Relaxed surfaces of W3B2 (Fddd)

Miller indices refer to the conventional cell with roughly a = 4.3 Å, b = 13.0 Å, c = 16.4 Å. A slab's termination, or an adsorbate's site, needn't be the most stable one. Unless it was free, the lattice is the bulk crystal's, which may come from another functional.

A (001) slab (16 B and 24 W atoms), relaxed in RPBE:
40
Lattice="4.384 0 0 2.192 6.5797 0 0 0 30.6294" pbc="T T F"
B 1.094 1.15 7.55
B 5.482 5.429 7.55
W 3.28 1.028 8.074
W 1.096 3.29 8.118
W 3.296 5.552 8.074
W 3.288 3.29 9.749
W 1.087 1.1 9.895
W 5.489 5.48 9.895
B 3.297 1.132 10.516
B 3.279 5.448 10.516
B 2.191 2.184 11.61
B 4.385 4.396 11.61
W 2.192 0 12.336
W 4.387 2.186 12.31
W 2.189 4.394 12.31
W 0 0 14.051
W 2.191 2.184 14.078
W 4.385 4.396 14.078
B 4.403 2.173 14.794
B 2.173 4.406 14.794
B 3.269 1.116 15.835
B 3.307 5.463 15.835
W 1.097 1.106 16.551
W 3.288 3.29 16.578
W 5.479 5.473 16.551
W 3.285 1.104 18.319
W 1.096 3.29 18.293
W 3.291 5.476 18.319
B 1.097 1.106 19.019
B 5.479 5.474 19.019
B 4.375 2.158 20.113
B 2.201 4.422 20.113
W 2.201 2.19 20.734
W 4.375 4.39 20.734
W 0 0 20.88
W 2.192 0 22.511
W 4.392 2.262 22.556
W 2.184 4.317 22.556
B 2.194 2.14 23.08
B 4.382 4.44 23.08

A (001) slab with H added as an adsorbate (32 B, 1 H and 48 W atoms), relaxed in RPBE with the first 40 atoms held:
81
Lattice="2.192 6.5797 0 -8.768 0 0 0 0 30.6294" pbc="T T F"
B -7.674 1.15 6.3
B -3.29 1.15 6.3
B -3.286 5.429 6.3
B 1.098 5.429 6.3
W -5.488 1.028 6.824
W -1.104 1.028 6.824
W -5.472 5.552 6.824
W -1.088 5.552 6.824
W -3.288 3.29 6.868
W 1.096 3.29 6.868
W -5.48 3.29 8.499
W -1.096 3.29 8.499
W -7.681 1.1 8.645
W -3.297 1.1 8.645
W -3.279 5.48 8.645
W 1.105 5.48 8.645
B -5.471 1.132 9.266
B -1.087 1.132 9.266
B -5.489 5.448 9.266
B -1.105 5.448 9.266
B -6.577 2.184 10.36
B -2.193 2.184 10.36
B -4.383 4.396 10.36
B 0.001 4.396 10.36
W -6.576 0 11.086
W -2.192 0 11.086
W -4.381 2.186 11.06
W 0.003 2.186 11.06
W -6.579 4.394 11.06
W -2.195 4.394 11.06
W -4.384 0 12.801
W 0 0 12.801
W -6.577 2.184 12.828
W -2.193 2.184 12.828
W -4.383 4.396 12.828
W 0.001 4.396 12.828
B -4.365 2.173 13.544
B 0.019 2.173 13.544
B -6.595 4.406 13.544
B -2.211 4.406 13.544
B -5.498 1.116 14.59
B -1.115 1.117 14.59
B -5.461 5.463 14.59
B -1.078 5.464 14.59
W -7.67 1.106 15.303
W -3.286 1.108 15.304
W -5.48 3.289 15.332
W -1.096 3.291 15.332
W -3.29 5.472 15.304
W 1.094 5.474 15.303
W -3.288 3.29 17.046
W 1.096 3.29 17.043
W -5.481 1.104 17.069
W -1.098 1.107 17.066
W -5.478 5.473 17.066
W -1.095 5.476 17.069
B -7.668 1.108 17.765
B -3.284 1.108 17.771
B -3.292 5.472 17.771
B 1.092 5.471 17.765
B -4.393 2.156 18.868
B -0.009 2.157 18.865
B -6.567 4.423 18.865
B -2.183 4.424 18.868
W -6.569 2.19 19.492
W -2.18 2.191 19.489
W -4.396 4.388 19.489
W -0.007 4.389 19.492
W -4.384 0 19.641
W 0 0 19.621
W -2.204 0.006 21.266
W -4.376 2.257 21.304
W 0.006 2.279 21.303
W -6.582 4.301 21.303
W -2.2 4.323 21.304
W -4.372 6.574 21.266
H 0 0 21.561
B -6.569 2.129 21.838
B -2.195 2.145 21.834
B -4.381 4.434 21.834
B -0.007 4.451 21.838

A (001) slab with H added as an adsorbate (32 B, 1 H and 48 W atoms), relaxed in RPBE with the first 40 atoms held:
81
Lattice="2.192 6.5797 0 -8.768 0 0 0 0 30.6294" pbc="T T F"
B -7.674 1.15 6.3
B -3.29 1.15 6.3
B -3.286 5.429 6.3
B 1.098 5.429 6.3
W -5.488 1.028 6.824
W -1.104 1.028 6.824
W -5.472 5.552 6.824
W -1.088 5.552 6.824
W -3.288 3.29 6.868
W 1.096 3.29 6.868
W -5.48 3.29 8.499
W -1.096 3.29 8.499
W -7.681 1.1 8.645
W -3.297 1.1 8.645
W -3.279 5.48 8.645
W 1.105 5.48 8.645
B -5.471 1.132 9.266
B -1.087 1.132 9.266
B -5.489 5.448 9.266
B -1.105 5.448 9.266
B -6.577 2.184 10.36
B -2.193 2.184 10.36
B -4.383 4.396 10.36
B 0.001 4.396 10.36
W -6.576 0 11.086
W -2.192 0 11.086
W -4.381 2.186 11.06
W 0.003 2.186 11.06
W -6.579 4.394 11.06
W -2.195 4.394 11.06
W -4.384 0 12.801
W 0 0 12.801
W -6.577 2.184 12.828
W -2.193 2.184 12.828
W -4.383 4.396 12.828
W 0.001 4.396 12.828
B -4.365 2.173 13.544
B 0.019 2.173 13.544
B -6.595 4.406 13.544
B -2.211 4.406 13.544
B -5.5 1.116 14.59
B -1.115 1.117 14.59
B -5.462 5.463 14.592
B -1.077 5.464 14.588
W -7.67 1.106 15.304
W -3.287 1.109 15.304
W -5.481 3.291 15.33
W -1.098 3.29 15.331
W -3.29 5.473 15.302
W 1.094 5.474 15.302
W -7.671 3.289 17.045
W -3.287 3.291 17.042
W -5.483 1.104 17.07
W -1.099 1.104 17.068
W -5.478 5.475 17.067
W -1.096 5.477 17.064
B -7.672 1.106 17.766
B -3.285 1.108 17.767
B -3.296 5.47 17.773
B 1.09 5.474 17.769
B -4.392 2.165 18.86
B -0.009 2.158 18.86
B -6.562 4.425 18.864
B -2.184 4.424 18.867
W -6.566 2.187 19.486
W -2.182 2.193 19.486
W -4.396 4.4 19.521
W -0.005 4.389 19.489
W -4.376 0.003 19.628
W -0.007 0 19.624
W -6.549 0.039 21.249
W -2.198 0.003 21.255
W -4.374 2.263 21.291
W 0.004 2.264 21.298
W -6.614 4.307 21.297
W -2.187 4.315 21.307
B -6.576 2.147 21.834
B -2.189 2.134 21.83
B -0.01 4.44 21.833
B -4.357 4.438 21.868
H -5.233 5.211 22.525

A (001) slab with H added as an adsorbate (32 B, 1 H and 48 W atoms), relaxed in RPBE with the first 40 atoms held:
81
Lattice="2.192 6.5797 0 -8.768 0 0 0 0 30.6294" pbc="T T F"
B -7.674 1.15 6.3
B -3.29 1.15 6.3
B -3.286 5.429 6.3
B 1.098 5.429 6.3
W -5.488 1.028 6.824
W -1.104 1.028 6.824
W -5.472 5.552 6.824
W -1.088 5.552 6.824
W -3.288 3.29 6.868
W 1.096 3.29 6.868
W -5.48 3.29 8.499
W -1.096 3.29 8.499
W -7.681 1.1 8.645
W -3.297 1.1 8.645
W -3.279 5.48 8.645
W 1.105 5.48 8.645
B -5.471 1.132 9.266
B -1.087 1.132 9.266
B -5.489 5.448 9.266
B -1.105 5.448 9.266
B -6.577 2.184 10.36
B -2.193 2.184 10.36
B -4.383 4.396 10.36
B 0.001 4.396 10.36
W -6.576 0 11.086
W -2.192 0 11.086
W -4.381 2.186 11.06
W 0.003 2.186 11.06
W -6.579 4.394 11.06
W -2.195 4.394 11.06
W -4.384 0 12.801
W 0 0 12.801
W -6.577 2.184 12.828
W -2.193 2.184 12.828
W -4.383 4.396 12.828
W 0.001 4.396 12.828
B -4.365 2.173 13.544
B 0.019 2.173 13.544
B -6.595 4.406 13.544
B -2.211 4.406 13.544
B -5.499 1.115 14.59
B -1.116 1.116 14.589
B -5.461 5.462 14.586
B -1.077 5.462 14.589
W -7.67 1.104 15.303
W -3.286 1.106 15.303
W -5.479 3.289 15.328
W -1.098 3.289 15.33
W -3.289 5.475 15.303
W 1.093 5.475 15.299
W -3.289 3.29 17.049
W 1.091 3.289 17.037
W -5.486 1.106 17.078
W -1.099 1.103 17.073
W -5.478 5.477 17.063
W -1.091 5.473 17.075
B -7.672 1.105 17.776
B -3.286 1.107 17.77
B -3.29 5.47 17.774
B 1.105 5.467 17.767
B -6.569 4.421 18.839
B -4.388 2.162 18.867
B -0.007 2.153 18.87
B -2.183 4.422 18.875
W -6.565 2.208 19.468
W -2.179 2.194 19.484
W -4.409 4.392 19.491
W 0.004 4.398 19.489
W -4.388 0 19.628
W -6.573 6.571 19.645
W -6.554 0.014 21.27
W -4.374 2.279 21.303
W 0.016 2.27 21.309
W -2.198 4.316 21.305
W -0.013 6.575 21.271
W -6.58 4.364 21.5
B -2.186 2.135 21.831
B -6.562 2.162 21.834
B -4.356 4.45 21.847
B -0.029 4.438 21.848
H -6.554 4.603 23.215

A (001) slab with OH added as an adsorbate (32 B, 1 H, 1 O and 48 W atoms), relaxed in RPBE with the first 40 atoms held:
82
Lattice="2.192 6.5797 0 -8.768 0 0 0 0 30.6294" pbc="T T F"
B -7.674 1.15 6.3
B -3.29 1.15 6.3
B -3.286 5.429 6.3
B 1.098 5.429 6.3
W -5.488 1.028 6.824
W -1.104 1.028 6.824
W -5.472 5.552 6.824
W -1.088 5.552 6.824
W -3.288 3.29 6.868
W 1.096 3.29 6.868
W -5.48 3.29 8.499
W -1.096 3.29 8.499
W -7.681 1.1 8.645
W -3.297 1.1 8.645
W -3.279 5.48 8.645
W 1.105 5.48 8.645
B -5.471 1.132 9.266
B -1.087 1.132 9.266
B -5.489 5.448 9.266
B -1.105 5.448 9.266
B -6.577 2.184 10.36
B -2.193 2.184 10.36
B -4.383 4.396 10.36
B 0.001 4.396 10.36
W -6.576 0 11.086
W -2.192 0 11.086
W -4.381 2.186 11.06
W 0.003 2.186 11.06
W -6.579 4.394 11.06
W -2.195 4.394 11.06
W -4.384 0 12.801
W 0 0 12.801
W -6.577 2.184 12.828
W -2.193 2.184 12.828
W -4.383 4.396 12.828
W 0.001 4.396 12.828
B -4.365 2.173 13.544
B 0.019 2.173 13.544
B -6.595 4.406 13.544
B -2.211 4.406 13.544
B -5.499 1.116 14.591
B -1.115 1.117 14.589
B -5.46 5.463 14.584
B -1.077 5.464 14.589
W -7.671 1.106 15.305
W -3.285 1.106 15.301
W -5.481 3.289 15.328
W -1.1 3.291 15.33
W -3.289 5.477 15.303
W 1.095 5.475 15.298
W -3.291 3.29 17.047
W 1.091 3.29 17.032
W -5.487 1.105 17.081
W -1.096 1.105 17.072
W -5.48 5.481 17.058
W -1.091 5.471 17.076
B -7.668 1.107 17.777
B -3.285 1.107 17.762
B -3.293 5.468 17.775
B 1.107 5.467 17.766
B -6.567 4.424 18.828
B -4.379 2.161 18.863
B -0.003 2.157 18.868
B -2.183 4.422 18.869
W -6.554 2.214 19.465
W -2.174 2.195 19.475
W -4.421 4.39 19.495
W 0.014 4.405 19.496
W -4.388 0.002 19.625
W -6.568 6.577 19.647
W -6.551 0.004 21.255
W -2.201 0.004 21.253
W -4.382 2.289 21.293
W 0.032 2.281 21.294
W -2.191 4.312 21.282
W -6.582 4.386 21.699
B -6.559 2.149 21.824
B -2.18 2.131 21.817
B -4.312 4.441 21.82
B -0.058 4.442 21.83
O -6.497 4.89 23.572
H 1.412 4.908 24.026

A (001) slab with OH added as an adsorbate (32 B, 1 H, 1 O and 48 W atoms), relaxed in RPBE with the first 40 atoms held:
82
Lattice="2.192 6.5797 0 -8.768 0 0 0 0 30.6294" pbc="T T F"
B -7.674 1.15 6.3
B -3.29 1.15 6.3
B -3.286 5.429 6.3
B 1.098 5.429 6.3
W -5.488 1.028 6.824
W -1.104 1.028 6.824
W -5.472 5.552 6.824
W -1.088 5.552 6.824
W -3.288 3.29 6.868
W 1.096 3.29 6.868
W -5.48 3.29 8.499
W -1.096 3.29 8.499
W -7.681 1.1 8.645
W -3.297 1.1 8.645
W -3.279 5.48 8.645
W 1.105 5.48 8.645
B -5.471 1.132 9.266
B -1.087 1.132 9.266
B -5.489 5.448 9.266
B -1.105 5.448 9.266
B -6.577 2.184 10.36
B -2.193 2.184 10.36
B -4.383 4.396 10.36
B 0.001 4.396 10.36
W -6.576 0 11.086
W -2.192 0 11.086
W -4.381 2.186 11.06
W 0.003 2.186 11.06
W -6.579 4.394 11.06
W -2.195 4.394 11.06
W -4.384 0 12.801
W 0 0 12.801
W -6.577 2.184 12.828
W -2.193 2.184 12.828
W -4.383 4.396 12.828
W 0.001 4.396 12.828
B -4.365 2.173 13.544
B 0.019 2.173 13.544
B -6.595 4.406 13.544
B -2.211 4.406 13.544
B -5.498 1.117 14.588
B -1.114 1.115 14.59
B -5.46 5.464 14.59
B -1.077 5.462 14.587
W -7.669 1.106 15.302
W -3.286 1.105 15.303
W -5.483 3.291 15.331
W -1.096 3.288 15.327
W -3.29 5.477 15.302
W 1.095 5.471 15.305
W -7.671 3.287 17.047
W -3.287 3.289 17.039
W -5.482 1.106 17.064
W -1.097 1.099 17.072
W -5.477 5.47 17.082
W -1.094 5.472 17.059
B -7.667 1.103 17.772
B -3.283 1.104 17.757
B -3.277 5.469 17.764
B 1.088 5.469 17.777
B -4.391 2.165 18.849
B 0.002 2.15 18.863
B -6.571 4.413 18.871
B -2.181 4.416 18.868
W -6.56 2.179 19.494
W -2.176 2.179 19.466
W -4.381 4.398 19.476
W -0.037 4.38 19.501
W -4.374 0.004 19.607
W 2.179 6.573 19.636
W -2.15 0.016 21.238
W -4.368 2.255 21.268
W 0.006 2.274 21.291
W -6.604 4.326 21.286
W -6.475 0.001 21.375
W -2.222 4.418 21.425
B -6.575 2.15 21.842
B -2.18 2.174 21.814
B -4.494 4.351 21.767
B 0.002 4.469 21.847
O -2.872 5.801 22.922
H -2.184 6.471 23.119

A (001) slab (32 B and 48 W atoms), relaxed in RPBE with the first 40 atoms held:
80
Lattice="2.192 6.5797 0 -8.768 0 0 0 0 30.6294" pbc="T T F"
B -7.674 1.15 6.3
B -3.29 1.15 6.3
B -3.286 5.429 6.3
B 1.098 5.429 6.3
W -5.488 1.028 6.824
W -1.104 1.028 6.824
W -5.472 5.552 6.824
W -1.088 5.552 6.824
W -3.288 3.29 6.868
W 1.096 3.29 6.868
W -5.48 3.29 8.499
W -1.096 3.29 8.499
W -7.681 1.1 8.645
W -3.297 1.1 8.645
W -3.279 5.48 8.645
W 1.105 5.48 8.645
B -5.471 1.132 9.266
B -1.087 1.132 9.266
B -5.489 5.448 9.266
B -1.105 5.448 9.266
B -6.577 2.184 10.36
B -2.193 2.184 10.36
B -4.383 4.396 10.36
B 0.001 4.396 10.36
W -6.576 0 11.086
W -2.192 0 11.086
W -4.381 2.186 11.06
W 0.003 2.186 11.06
W -6.579 4.394 11.06
W -2.195 4.394 11.06
W -4.384 0 12.801
W 0 0 12.801
W -6.577 2.184 12.828
W -2.193 2.184 12.828
W -4.383 4.396 12.828
W 0.001 4.396 12.828
B -4.365 2.173 13.544
B 0.019 2.173 13.544
B -6.595 4.406 13.544
B -2.211 4.406 13.544
B -5.499 1.116 14.589
B -1.115 1.116 14.589
B -5.461 5.463 14.589
B -1.077 5.463 14.589
W -7.67 1.106 15.303
W -3.286 1.106 15.302
W -5.48 3.29 15.33
W -1.096 3.29 15.33
W -3.29 5.474 15.302
W 1.094 5.474 15.302
W -3.289 3.29 17.045
W 1.096 3.29 17.045
W -5.483 1.105 17.068
W -1.099 1.105 17.069
W -5.477 5.475 17.069
W -1.093 5.475 17.069
B -7.671 1.107 17.769
B -3.287 1.107 17.769
B -3.289 5.473 17.769
B 1.095 5.474 17.769
B -4.394 2.158 18.864
B -0.01 2.158 18.865
B -6.566 4.422 18.865
B -2.183 4.422 18.865
W -6.568 2.191 19.487
W -2.184 2.191 19.486
W -4.393 4.39 19.487
W -0.009 4.39 19.487
W -4.384 0.001 19.629
W 0 0 19.629
W -6.576 0.001 21.262
W -2.192 0 21.261
W -4.377 2.263 21.306
W 0.008 2.263 21.307
W -6.584 4.318 21.307
W -2.2 4.317 21.306
B -6.573 2.14 21.831
B -2.189 2.139 21.831
B -4.387 4.442 21.832
B -0.004 4.441 21.832
